Relaxed structures from a DFT study of the hcp Ru(0001) / 14.7 O atoms per nm² / CsCl-type NiAl(110) junction

They can include metastable forms and reference structures, such as a clean host or a free molecule. Learned potentials proposed many of the starting structures, and made any amorphous part.

One of the parted halves (Al28Ni28O3), relaxed in r2SCAN with the first 28 atoms held:
59
Lattice="7.0849 0 0 2.4468 11.5407 0 0 0 36" pbc="T T F"
Ni 6.136 0.36 25.26
Al 3.781 1.184 25.26
Ni 1.425 2.008 25.26
Al 6.154 2.833 25.26
Ni 3.799 3.657 25.26
Al 1.443 4.481 25.26
Ni 6.173 5.306 25.26
Al 3.817 6.13 25.26
Ni 8.546 6.954 25.26
Al 6.191 7.779 25.26
Ni 3.835 8.603 25.26
Al 8.565 9.427 25.26
Ni 6.209 10.252 25.26
Al 3.854 11.076 25.26
Ni 2.594 0.36 27.277
Al 7.323 1.184 27.277
Ni 4.967 2.008 27.277
Al 2.612 2.833 27.277
Ni 7.341 3.657 27.277
Al 4.986 4.481 27.277
Ni 2.63 5.306 27.277
Al 7.36 6.13 27.277
Ni 5.004 6.954 27.277
Al 2.648 7.779 27.277
Ni 7.378 8.603 27.277
Al 5.022 9.427 27.277
Ni 2.667 10.252 27.277
Al 7.396 11.076 27.277
O 3.046 9.696 20.15
O 5.453 11.411 20.135
O 2.301 5.75 20.154
Al 3.834 11.147 20.843
Al 3.786 1.182 21.078
Al 6.157 2.846 21.099
Al 1.441 4.448 21.061
Al 3.824 6.036 21.068
Al 8.632 9.465 21.105
Al 6.197 7.709 21.17
Ni 6.348 10.156 21.328
Ni 6.182 0.47 21.435
Ni 1.369 2.062 21.394
Ni 3.833 3.556 21.401
Ni 6.111 5.242 21.38
Ni 8.469 6.988 21.362
Ni 3.938 8.483 21.371
Ni 4.939 6.944 23.217
Ni 7.435 8.61 23.158
Al 5.06 9.418 23.249
Ni 2.573 0.336 23.257
Al 0.258 1.202 23.295
Ni 4.967 1.979 23.276
Al 2.607 2.818 23.268
Ni 7.337 3.692 23.264
Al 4.968 4.463 23.28
Ni 2.624 5.284 23.283
Al 7.335 6.133 23.261
Al 2.645 7.777 23.255
Ni 2.716 10.28 23.264
Al 7.415 11.068 23.257

One of the parted halves (Al8Ni5O7Ru65), relaxed in r2SCAN with the first 26 atoms held:
85
Lattice="7.0849 0 0 2.4468 11.5407 0 0 0 36" pbc="T T F"
Ru 3.029 0.592 6.5
Ru 0.493 1.479 6.5
Ru 5.041 2.367 6.5
Ru 2.504 3.255 6.5
Ru 7.052 4.143 6.5
Ru 4.515 5.03 6.5
Ru 1.979 5.918 6.5
Ru 6.527 6.806 6.5
Ru 3.99 7.694 6.5
Ru 8.538 8.581 6.5
Ru 6.001 9.469 6.5
Ru 3.465 10.357 6.5
Ru 8.013 11.245 6.5
Ru 0.003 0 8.635
Ru 4.551 0.888 8.635
Ru 2.014 1.776 8.635
Ru 6.562 2.663 8.635
Ru 4.026 3.551 8.635
Ru 1.489 4.439 8.635
Ru 6.037 5.327 8.635
Ru 3.5 6.214 8.635
Ru 8.048 7.102 8.635
Ru 5.512 7.99 8.635
Ru 2.975 8.878 8.635
Ru 7.523 9.765 8.635
Ru 4.986 10.653 8.635
Ru 3.027 0.591 10.777
Ru 0.491 1.48 10.774
Ru 5.036 2.364 10.774
Ru 2.499 3.254 10.773
Ru 7.05 4.147 10.772
Ru 4.514 5.035 10.772
Ru 1.975 5.919 10.775
Ru 6.527 6.806 10.779
Ru 3.989 7.692 10.778
Ru 8.533 8.581 10.78
Ru 6.001 9.469 10.776
Ru 3.464 10.358 10.775
Ru 8.01 11.245 10.776
Ru 4.546 0.885 12.913
Ru 2.01 1.776 12.902
Ru 6.551 2.67 12.887
Ru 4.016 3.552 12.886
Ru 1.483 4.436 12.909
Ru 6.032 5.327 12.913
Ru 3.495 6.213 12.916
Ru 8.053 7.1 12.937
Ru 5.511 7.992 12.926
Ru 2.976 8.882 12.911
Ru 7.525 9.77 12.916
Ru 4.983 10.65 12.915
Ru 2.446 11.537 12.901
Ru 3.02 0.589 15.05
Ru 0.435 1.484 14.979
Ru 5.004 2.348 14.998
Ru 2.488 3.253 15.003
Ru 7.034 4.138 15.03
Ru 4.507 5.012 15.016
Ru 1.975 5.912 15.029
Ru 6.521 6.821 14.997
Ru 3.984 7.696 15.002
Ru 8.533 8.564 15.022
Ru 5.998 9.444 14.997
Ru 3.454 10.319 15.012
Ru 8.04 11.228 15.053
Ni 1.001 2.985 17.033
Ni 6.051 1.442 17.092
Ni 3.466 2.174 17.074
Ni 5.497 3.781 17.062
Ni 3.049 4.542 17.144
Al 1.483 0.699 17.191
Al 4.962 6.206 17.273
Al 7.001 8.302 17.302
Al 4.448 9.313 17.283
Al 6.55 11.337 17.294
Al 7.542 5.277 17.398
Al 2.452 7.264 17.37
Al 9.004 10.355 17.473
O 4.08 7.671 17.935
O 6.054 9.678 17.922
O 6.548 6.699 17.966
O 8.604 8.67 17.982
O 3.565 10.669 18.066
O 1.975 5.78 18.185
O 7.991 11.527 18.302

One of the parted halves (Al30Ni33O5), relaxed in r2SCAN with the first 28 atoms held:
68
Lattice="7.0849 0 0 2.4468 11.5407 0 0 0 36" pbc="T T F"
Ni 6.136 0.36 25.26
Al 3.781 1.184 25.26
Ni 1.425 2.008 25.26
Al 6.154 2.833 25.26
Ni 3.799 3.657 25.26
Al 1.443 4.481 25.26
Ni 6.173 5.306 25.26
Al 3.817 6.13 25.26
Ni 8.546 6.954 25.26
Al 6.191 7.779 25.26
Ni 3.835 8.603 25.26
Al 8.565 9.427 25.26
Ni 6.209 10.252 25.26
Al 3.854 11.076 25.26
Ni 2.594 0.36 27.277
Al 7.323 1.184 27.277
Ni 4.967 2.008 27.277
Al 2.612 2.833 27.277
Ni 7.341 3.657 27.277
Al 4.986 4.481 27.277
Ni 2.63 5.306 27.277
Al 7.36 6.13 27.277
Ni 5.004 6.954 27.277
Al 2.648 7.779 27.277
Ni 7.378 8.603 27.277
Al 5.022 9.427 27.277
Ni 2.667 10.252 27.277
Al 7.396 11.076 27.277
O 5.356 0.617 18.432
O 4.98 11.183 18.93
Ni 2.277 1.58 19.209
Al 5.686 4.892 19.168
O 3.961 5.382 19.205
Al 6.714 11.034 19.216
Ni 4.706 2.205 19.347
Ni 2.826 3.876 19.307
Ni 6.892 1.025 19.361
Ni 7.523 3.31 19.387
O 6.269 6.487 19.758
O 7.147 9.352 19.771
Al 3.924 10.967 20.432
Al 6.181 7.97 20.713
Al 3.729 6.225 20.824
Al 8.602 9.401 21.011
Al 6.141 2.818 21.21
Al 1.488 4.432 21.196
Al 3.723 1.23 21.296
Ni 1.303 1.874 21.316
Ni 3.829 8.632 21.346
Ni 6.104 0.286 21.411
Ni 3.866 3.619 21.39
Ni 6.36 5.341 21.441
Ni 1.506 6.967 21.451
Ni 6.16 10.333 21.517
Ni 5.015 6.957 23.11
Ni 7.353 8.584 23.139
Ni 2.538 0.323 23.233
Ni 7.347 3.67 23.236
Ni 2.702 5.299 23.175
Ni 2.65 10.25 23.233
Al 7.306 1.179 23.29
Ni 4.964 2.031 23.281
Al 2.585 2.811 23.258
Al 5.016 4.508 23.255
Al 7.403 6.148 23.335
Al 2.666 7.786 23.279
Al 4.985 9.398 23.29
Al 7.399 11.078 23.328

One of the parted halves (Ru65), relaxed in r2SCAN with the first 26 atoms held:
65
Lattice="7.0849 0 0 2.4468 11.5407 0 0 0 36" pbc="T T F"
Ru 3.029 0.592 6.5
Ru 0.493 1.479 6.5
Ru 5.041 2.367 6.5
Ru 2.504 3.255 6.5
Ru 7.052 4.143 6.5
Ru 4.515 5.03 6.5
Ru 1.979 5.918 6.5
Ru 6.527 6.806 6.5
Ru 3.99 7.694 6.5
Ru 8.538 8.581 6.5
Ru 6.001 9.469 6.5
Ru 3.465 10.357 6.5
Ru 8.013 11.245 6.5
Ru 0.003 0 8.635
Ru 4.551 0.888 8.635
Ru 2.014 1.776 8.635
Ru 6.562 2.663 8.635
Ru 4.026 3.551 8.635
Ru 1.489 4.439 8.635
Ru 6.037 5.327 8.635
Ru 3.5 6.214 8.635
Ru 8.048 7.102 8.635
Ru 5.512 7.99 8.635
Ru 2.975 8.878 8.635
Ru 7.523 9.765 8.635
Ru 4.986 10.653 8.635
Ru 3.026 0.594 10.772
Ru 0.49 1.482 10.772
Ru 5.038 2.37 10.772
Ru 2.501 3.257 10.772
Ru 7.049 4.145 10.772
Ru 4.513 5.033 10.772
Ru 1.976 5.921 10.772
Ru 6.524 6.808 10.772
Ru 3.987 7.696 10.772
Ru 8.535 8.584 10.772
Ru 5.999 9.472 10.772
Ru 3.462 10.359 10.772
Ru 8.01 11.247 10.772
Ru 0 0 12.925
Ru 4.549 0.888 12.925
Ru 2.012 1.776 12.925
Ru 6.56 2.663 12.925
Ru 4.023 3.551 12.925
Ru 1.487 4.439 12.925
Ru 6.035 5.327 12.925
Ru 3.498 6.215 12.925
Ru 8.046 7.102 12.925
Ru 5.509 7.99 12.925
Ru 2.973 8.878 12.925
Ru 7.521 9.765 12.925
Ru 4.984 10.653 12.925
Ru 3.025 0.591 14.981
Ru 0.488 1.478 14.981
Ru 5.036 2.366 14.981
Ru 2.499 3.253 14.981
Ru 7.048 4.142 14.981
Ru 4.511 5.029 14.98
Ru 1.973 5.917 14.981
Ru 6.521 6.804 14.981
Ru 3.985 7.693 14.981
Ru 8.534 8.58 14.981
Ru 5.996 9.468 14.981
Ru 3.46 10.356 14.98
Ru 8.007 11.243 14.981

One of the parted halves (Al38Ni38O12), relaxed in r2SCAN with the first 28 atoms held:
88
Lattice="7.0849 0 0 2.4468 11.5407 0 0 0 36" pbc="T T F"
Ni 6.136 0.36 25.26
Al 3.781 1.184 25.26
Ni 1.425 2.008 25.26
Al 6.154 2.833 25.26
Ni 3.799 3.657 25.26
Al 1.443 4.481 25.26
Ni 6.173 5.306 25.26
Al 3.817 6.13 25.26
Ni 8.546 6.954 25.26
Al 6.191 7.779 25.26
Ni 3.835 8.603 25.26
Al 8.565 9.427 25.26
Ni 6.209 10.252 25.26
Al 3.854 11.076 25.26
Ni 2.594 0.36 27.277
Al 7.323 1.184 27.277
Ni 4.967 2.008 27.277
Al 2.612 2.833 27.277
Ni 7.341 3.657 27.277
Al 4.986 4.481 27.277
Ni 2.63 5.306 27.277
Al 7.36 6.13 27.277
Ni 5.004 6.954 27.277
Al 2.648 7.779 27.277
Ni 7.378 8.603 27.277
Al 5.022 9.427 27.277
Ni 2.667 10.252 27.277
Al 7.396 11.076 27.277
O 5.535 10.054 15.869
O 7.028 4.201 16.053
Al 7.198 10.511 16.349
O 0.753 0.558 16.421
O 5.005 6.872 16.666
O 2.858 4.921 16.784
Al 6.171 5.538 16.789
O 7.366 8.775 16.788
Al 4.508 11.066 16.917
Ni 6.208 0.597 17.242
Al 5.573 8.571 17.176
Al 1.265 4.394 17.331
Ni 6.064 3.156 17.371
Ni 3.717 3.326 17.412
Ni 3.924 0.991 17.579
Ni 1.512 1.824 17.623
O 7.605 6.092 17.618
Al 3.56 6.286 17.592
O 4.2 9.555 17.834
O 2.573 7.592 18.113
Al 7.897 7.797 18.189
O 6.232 8.015 18.886
Al 3.185 8.955 19.127
O 4.228 5.853 19.165
O 8.491 9.451 19.226
Al 7.631 11.104 19.205
Ni 5.138 1.972 19.344
Al 5.047 4.274 19.296
Ni 2.704 0.326 19.426
Ni 0.29 0.929 19.45
Ni 2.694 2.823 19.411
Ni 7.387 3.318 19.353
Al 6.099 7.841 20.693
Al 3.804 6.194 20.948
Al 1.535 4.469 21.044
Al 8.515 9.382 21.167
Al 3.775 11.04 21.186
Al 3.771 1.262 21.26
Ni 1.442 1.987 21.337
Al 6.211 2.816 21.332
Ni 6.294 5.299 21.329
Ni 6.169 10.331 21.316
Ni 6.027 0.362 21.372
Ni 3.912 3.685 21.391
Ni 8.483 6.911 21.387
Ni 3.799 8.601 21.367
Ni 5.017 6.974 23.1
Ni 7.31 8.584 23.149
Ni 2.673 5.311 23.187
Ni 2.633 10.242 23.231
Ni 2.568 0.377 23.266
Al 7.323 1.171 23.28
Ni 4.97 2 23.3
Al 2.623 2.847 23.271
Ni 7.399 3.653 23.282
Al 5.038 4.516 23.274
Al 7.368 6.119 23.287
Al 2.632 7.769 23.27
Al 5.007 9.438 23.258
Al 7.359 11.056 23.284

One of the parted halves (Al8Ni5O8Ru65), relaxed in r2SCAN with the first 26 atoms held:
86
Lattice="7.0849 0 0 2.4468 11.5407 0 0 0 36" pbc="T T F"
Ru 3.029 0.592 6.5
Ru 0.493 1.479 6.5
Ru 5.041 2.367 6.5
Ru 2.504 3.255 6.5
Ru 7.052 4.143 6.5
Ru 4.515 5.03 6.5
Ru 1.979 5.918 6.5
Ru 6.527 6.806 6.5
Ru 3.99 7.694 6.5
Ru 8.538 8.581 6.5
Ru 6.001 9.469 6.5
Ru 3.465 10.357 6.5
Ru 8.013 11.245 6.5
Ru 0.003 0 8.635
Ru 4.551 0.888 8.635
Ru 2.014 1.776 8.635
Ru 6.562 2.663 8.635
Ru 4.026 3.551 8.635
Ru 1.489 4.439 8.635
Ru 6.037 5.327 8.635
Ru 3.5 6.214 8.635
Ru 8.048 7.102 8.635
Ru 5.512 7.99 8.635
Ru 2.975 8.878 8.635
Ru 7.523 9.765 8.635
Ru 4.986 10.653 8.635
Ru 3.024 0.59 10.77
Ru 0.489 1.477 10.768
Ru 5.037 2.367 10.769
Ru 2.5 3.258 10.77
Ru 7.051 4.148 10.77
Ru 4.513 5.038 10.774
Ru 1.975 5.924 10.782
Ru 6.527 6.809 10.785
Ru 3.987 7.694 10.787
Ru 8.533 8.582 10.787
Ru 6 9.468 10.786
Ru 3.462 10.355 10.782
Ru 8.011 11.24 10.778
Ru 4.538 0.881 12.887
Ru 2.005 1.769 12.889
Ru 6.554 2.663 12.887
Ru 4.02 3.56 12.874
Ru 1.484 4.441 12.905
Ru 6.03 5.337 12.924
Ru 3.501 6.224 12.93
Ru 8.043 7.111 12.94
Ru 5.511 7.99 12.914
Ru 2.975 8.877 12.925
Ru 7.521 9.764 12.931
Ru 4.981 10.647 12.919
Ru 2.449 11.532 12.909
Ru 3.015 0.623 15.002
Ru 0.457 1.488 14.993
Ru 5.048 2.373 14.992
Ru 2.511 3.276 14.987
Ru 7.033 4.125 15
Ru 4.51 5.031 15.025
Ru 1.986 5.899 15.021
Ru 6.504 6.797 15.031
Ru 3.972 7.69 15.04
Ru 8.518 8.58 15.041
Ru 5.975 9.47 15.044
Ru 3.45 10.358 15.042
Ru 8.026 11.277 15.02
Ni 3.533 2.156 17.005
Ni 1.125 2.977 16.972
Ni 5.945 1.345 17.074
Ni 5.526 3.672 17.063
Ni 2.956 4.539 17.091
Al 7.672 5.364 17.328
Al 7.05 8.3 17.335
Al 6.531 11.216 17.259
Al 1.542 0.645 17.368
Al 2.539 7.332 17.397
Al 4.535 9.291 17.389
Al 9.066 10.266 17.421
Al 5.063 6.278 17.525
O 8.023 6.987 18.045
O 5.48 7.936 18.071
O 2.951 8.93 18.091
O 7.466 9.889 18.059
O 4.99 10.876 18.108
O 7.079 0.268 18.15
O 6.15 5.06 18.175
O 3.46 6.035 18.151

One of the parted halves (Al30Ni33O4), relaxed in r2SCAN with the first 28 atoms held:
67
Lattice="7.0849 0 0 2.4468 11.5407 0 0 0 36" pbc="T T F"
Ni 6.136 0.36 25.26
Al 3.781 1.184 25.26
Ni 1.425 2.008 25.26
Al 6.154 2.833 25.26
Ni 3.799 3.657 25.26
Al 1.443 4.481 25.26
Ni 6.173 5.306 25.26
Al 3.817 6.13 25.26
Ni 8.546 6.954 25.26
Al 6.191 7.779 25.26
Ni 3.835 8.603 25.26
Al 8.565 9.427 25.26
Ni 6.209 10.252 25.26
Al 3.854 11.076 25.26
Ni 2.594 0.36 27.277
Al 7.323 1.184 27.277
Ni 4.967 2.008 27.277
Al 2.612 2.833 27.277
Ni 7.341 3.657 27.277
Al 4.986 4.481 27.277
Ni 2.63 5.306 27.277
Al 7.36 6.13 27.277
Ni 5.004 6.954 27.277
Al 2.648 7.779 27.277
Ni 7.378 8.603 27.277
Al 5.022 9.427 27.277
Ni 2.667 10.252 27.277
Al 7.396 11.076 27.277
O 4.003 5.726 19.137
Al 4.728 0.043 19.168
Al 5.416 4.653 19.246
Ni 6.969 1.196 19.307
Ni 2.301 1.928 19.286
Ni 2.841 4.214 19.27
O 5.749 10.562 19.292
Ni 4.748 2.361 19.398
Ni 7.466 3.488 19.403
Al 4.108 11.076 19.781
O 3.192 9.597 20.028
O 7.804 8.123 20.208
Al 3.918 6.148 20.926
Al 8.73 9.48 20.904
Al 6.317 7.715 21.101
Al 1.513 4.357 21.243
Ni 5.945 0.336 21.282
Al 3.657 1.264 21.296
Ni 1.278 1.73 21.321
Al 6.183 2.779 21.264
Ni 6.215 10.28 21.316
Ni 3.903 3.67 21.362
Ni 6.323 5.25 21.37
Ni 1.591 6.804 21.366
Ni 4.058 8.519 21.353
Ni 5.084 6.963 23.148
Ni 2.705 5.309 23.166
Al 2.704 7.769 23.228
Ni 2.543 0.344 23.258
Al 7.272 1.107 23.279
Ni 4.939 2.005 23.271
Al 2.584 2.814 23.256
Ni 7.347 3.607 23.28
Al 5.025 4.494 23.27
Al 7.426 6.114 23.292
Ni 7.411 8.61 23.266
Al 5.051 9.445 23.263
Ni 2.618 10.2 23.252
Al 7.366 11.055 23.26

One of the parted halves (Al8Ni5O7Ru65), relaxed in r2SCAN with the first 26 atoms held:
85
Lattice="7.0849 0 0 2.4468 11.5407 0 0 0 36" pbc="T T F"
Ru 3.029 0.592 6.5
Ru 0.493 1.479 6.5
Ru 5.041 2.367 6.5
Ru 2.504 3.255 6.5
Ru 7.052 4.143 6.5
Ru 4.515 5.03 6.5
Ru 1.979 5.918 6.5
Ru 6.527 6.806 6.5
Ru 3.99 7.694 6.5
Ru 8.538 8.581 6.5
Ru 6.001 9.469 6.5
Ru 3.465 10.357 6.5
Ru 8.013 11.245 6.5
Ru 0.003 0 8.635
Ru 4.551 0.888 8.635
Ru 2.014 1.776 8.635
Ru 6.562 2.663 8.635
Ru 4.026 3.551 8.635
Ru 1.489 4.439 8.635
Ru 6.037 5.327 8.635
Ru 3.5 6.214 8.635
Ru 8.048 7.102 8.635
Ru 5.512 7.99 8.635
Ru 2.975 8.878 8.635
Ru 7.523 9.765 8.635
Ru 4.986 10.653 8.635
Ru 3.025 0.59 10.768
Ru 0.49 1.476 10.764
Ru 5.036 2.371 10.766
Ru 2.502 3.26 10.771
Ru 7.05 4.152 10.772
Ru 4.512 5.038 10.779
Ru 1.976 5.923 10.785
Ru 6.526 6.81 10.787
Ru 3.987 7.694 10.789
Ru 8.535 8.581 10.788
Ru 5.999 9.469 10.784
Ru 3.463 10.354 10.78
Ru 8.013 11.24 10.773
Ru 4.542 0.885 12.872
Ru 2.01 1.773 12.879
Ru 6.557 2.671 12.881
Ru 4.021 3.555 12.898
Ru 1.487 4.445 12.909
Ru 6.028 5.341 12.932
Ru 3.5 6.229 12.939
Ru 8.039 7.106 12.93
Ru 5.511 7.997 12.92
Ru 2.971 8.877 12.929
Ru 7.517 9.762 12.922
Ru 4.984 10.651 12.916
Ru 9.53 11.537 12.899
Ru 3.024 0.628 14.995
Ru 0.448 1.508 14.959
Ru 5.037 2.383 14.991
Ru 2.499 3.271 15.006
Ru 7.036 4.132 14.999
Ru 4.505 5.032 15.037
Ru 1.984 5.901 15.026
Ru 6.5 6.805 15.037
Ru 3.973 7.694 15.044
Ru 8.512 8.584 15.045
Ru 5.978 9.476 15.049
Ru 3.466 10.369 15.039
Ru 8.003 11.293 15.004
Ni 6.139 1.251 17.049
Ni 3.585 2.169 17.007
Ni 1.064 2.938 17.021
Ni 5.581 3.623 17.078
Ni 2.907 4.553 17.094
Al 1.519 0.625 17.184
Al 8.974 10.222 17.191
Al 7.644 5.382 17.335
Al 6.533 11.305 17.339
Al 2.497 7.383 17.407
Al 7.007 8.331 17.352
Al 4.49 9.351 17.407
Al 5.028 6.295 17.52
O 3.418 6.068 18.14
O 7.982 7.014 18.052
O 5.424 7.973 18.07
O 2.891 9.008 18.084
O 7.44 9.927 18.08
O 4.923 10.947 18.131
O 6.118 5.08 18.174

One of the parted halves (Al30Ni33O5), relaxed in r2SCAN with the first 28 atoms held:
68
Lattice="7.0849 0 0 2.4468 11.5407 0 0 0 36" pbc="T T F"
Ni 6.136 0.36 25.26
Al 3.781 1.184 25.26
Ni 1.425 2.008 25.26
Al 6.154 2.833 25.26
Ni 3.799 3.657 25.26
Al 1.443 4.481 25.26
Ni 6.173 5.306 25.26
Al 3.817 6.13 25.26
Ni 8.546 6.954 25.26
Al 6.191 7.779 25.26
Ni 3.835 8.603 25.26
Al 8.565 9.427 25.26
Ni 6.209 10.252 25.26
Al 3.854 11.076 25.26
Ni 2.594 0.36 27.277
Al 7.323 1.184 27.277
Ni 4.967 2.008 27.277
Al 2.612 2.833 27.277
Ni 7.341 3.657 27.277
Al 4.986 4.481 27.277
Ni 2.63 5.306 27.277
Al 7.36 6.13 27.277
Ni 5.004 6.954 27.277
Al 2.648 7.779 27.277
Ni 7.378 8.603 27.277
Al 5.022 9.427 27.277
Ni 2.667 10.252 27.277
Al 7.396 11.076 27.277
O 1.269 0.402 18.526
O 3.963 5.671 19.136
O 6.024 10.239 19.05
Ni 6.824 1.187 19.206
Ni 2.249 1.812 19.214
Al 7.207 11.509 19.177
Ni 2.849 4.084 19.329
Al 5.368 4.597 19.259
Ni 4.656 2.305 19.42
Al 4.367 10.605 19.403
Ni 7.449 3.522 19.487
O 3.211 9.432 19.893
O 7.815 8.149 20.267
Al 3.901 6.119 20.914
Al 8.807 9.501 20.875
Al 6.316 7.706 21.114
Ni 5.903 0.302 21.276
Al 3.594 1.2 21.269
Al 6.13 2.741 21.252
Al 1.506 4.477 21.272
Ni 6.188 10.281 21.295
Ni 1.347 2.064 21.367
Ni 3.863 3.624 21.404
Ni 6.289 5.241 21.363
Ni 1.613 6.862 21.416
Ni 4.056 8.487 21.352
Ni 2.53 0.35 23.245
Al 7.284 1.113 23.22
Ni 2.712 5.343 23.195
Ni 5.081 6.958 23.151
Ni 2.61 10.213 23.218
Ni 4.93 1.985 23.264
Al 2.592 2.833 23.293
Ni 7.333 3.61 23.278
Al 5.019 4.486 23.272
Al 7.413 6.112 23.294
Al 2.715 7.794 23.258
Ni 7.405 8.591 23.299
Al 5.043 9.45 23.252
Al 7.353 11.045 23.256

One of the parted halves (Al10Ni10O10Ru65, net moment 4.8 μB), relaxed in r2SCAN with the first 26 atoms held:
95
Lattice="7.0849 0 0 2.4468 11.5407 0 0 0 36" pbc="T T F"
Ru 3.029 0.592 6.5
Ru 0.493 1.479 6.5
Ru 5.041 2.367 6.5
Ru 2.504 3.255 6.5
Ru 7.052 4.143 6.5
Ru 4.515 5.03 6.5
Ru 1.979 5.918 6.5
Ru 6.527 6.806 6.5
Ru 3.99 7.694 6.5
Ru 8.538 8.581 6.5
Ru 6.001 9.469 6.5
Ru 3.465 10.357 6.5
Ru 8.013 11.245 6.5
Ru 0.003 0 8.635
Ru 4.551 0.888 8.635
Ru 2.014 1.776 8.635
Ru 6.562 2.663 8.635
Ru 4.026 3.551 8.635
Ru 1.489 4.439 8.635
Ru 6.037 5.327 8.635
Ru 3.5 6.214 8.635
Ru 8.048 7.102 8.635
Ru 5.512 7.99 8.635
Ru 2.975 8.878 8.635
Ru 7.523 9.765 8.635
Ru 4.986 10.653 8.635
Ru 3.029 0.59 10.776
Ru 0.485 1.481 10.771
Ru 5.03 2.368 10.779
Ru 2.501 3.26 10.782
Ru 7.041 4.144 10.777
Ru 4.506 5.03 10.783
Ru 1.971 5.924 10.778
Ru 6.528 6.803 10.764
Ru 3.988 7.695 10.771
Ru 8.537 8.583 10.771
Ru 6.006 9.476 10.761
Ru 3.469 10.356 10.77
Ru 8.01 11.241 10.779
Ru 4.548 0.878 12.922
Ru 2.013 1.776 12.882
Ru 6.552 2.66 12.907
Ru 4.02 3.559 12.935
Ru 1.469 4.447 12.901
Ru 6.024 5.344 12.914
Ru 3.485 6.216 12.913
Ru 8.036 7.114 12.931
Ru 5.523 7.993 12.884
Ru 2.968 8.883 12.918
Ru 7.52 9.758 12.935
Ru 4.989 10.635 12.929
Ru 2.464 11.531 12.884
Ru 4.028 7.714 14.95
Ru 2.981 0.605 15.032
Ru 0.454 1.495 14.995
Ru 5.015 2.336 15.047
Ru 2.455 3.216 14.987
Ru 7.007 4.128 15.009
Ru 6.489 6.793 14.977
Ru 8.558 8.576 15.013
Ru 5.993 9.432 14.994
Ru 3.466 10.348 14.994
Ru 8.08 11.244 15.008
Ru 4.476 5.046 15.071
Ru 1.971 5.922 15.053
Ni 2.765 4.573 17.013
Ni 3.466 2.254 17.13
Ni 0.733 2.974 17.119
Ni 5.454 3.789 17.07
Al 6.685 11.435 17.054
Ni 6.279 1.025 17.16
Al 7.528 5.466 17.222
Al 3.035 7.102 17.166
Al 1.586 0.629 17.296
O 1.879 8.478 17.568
O 6.363 9.809 17.772
Al 2.209 10.244 17.823
O 7.041 6.84 18.323
O 3.854 10.52 18.356
O 3.972 6.673 18.634
Al 7.437 8.578 18.589
Ni 5.12 2.234 18.896
Ni 2.122 3.426 18.93
Al 4.094 4.755 18.968
Ni 6.747 4.011 19.139
Ni 0.454 1.75 19.247
Al 5.269 9.979 19.213
Ni 2.951 1.309 19.261
Al 5.578 6.817 19.35
O 8.367 9.96 19.427
O 5.905 8.459 19.842
Al 7.656 11.483 19.933
O 5.496 5.203 20.027
O 5.946 11.235 20.235
O 6.127 1.312 20.392
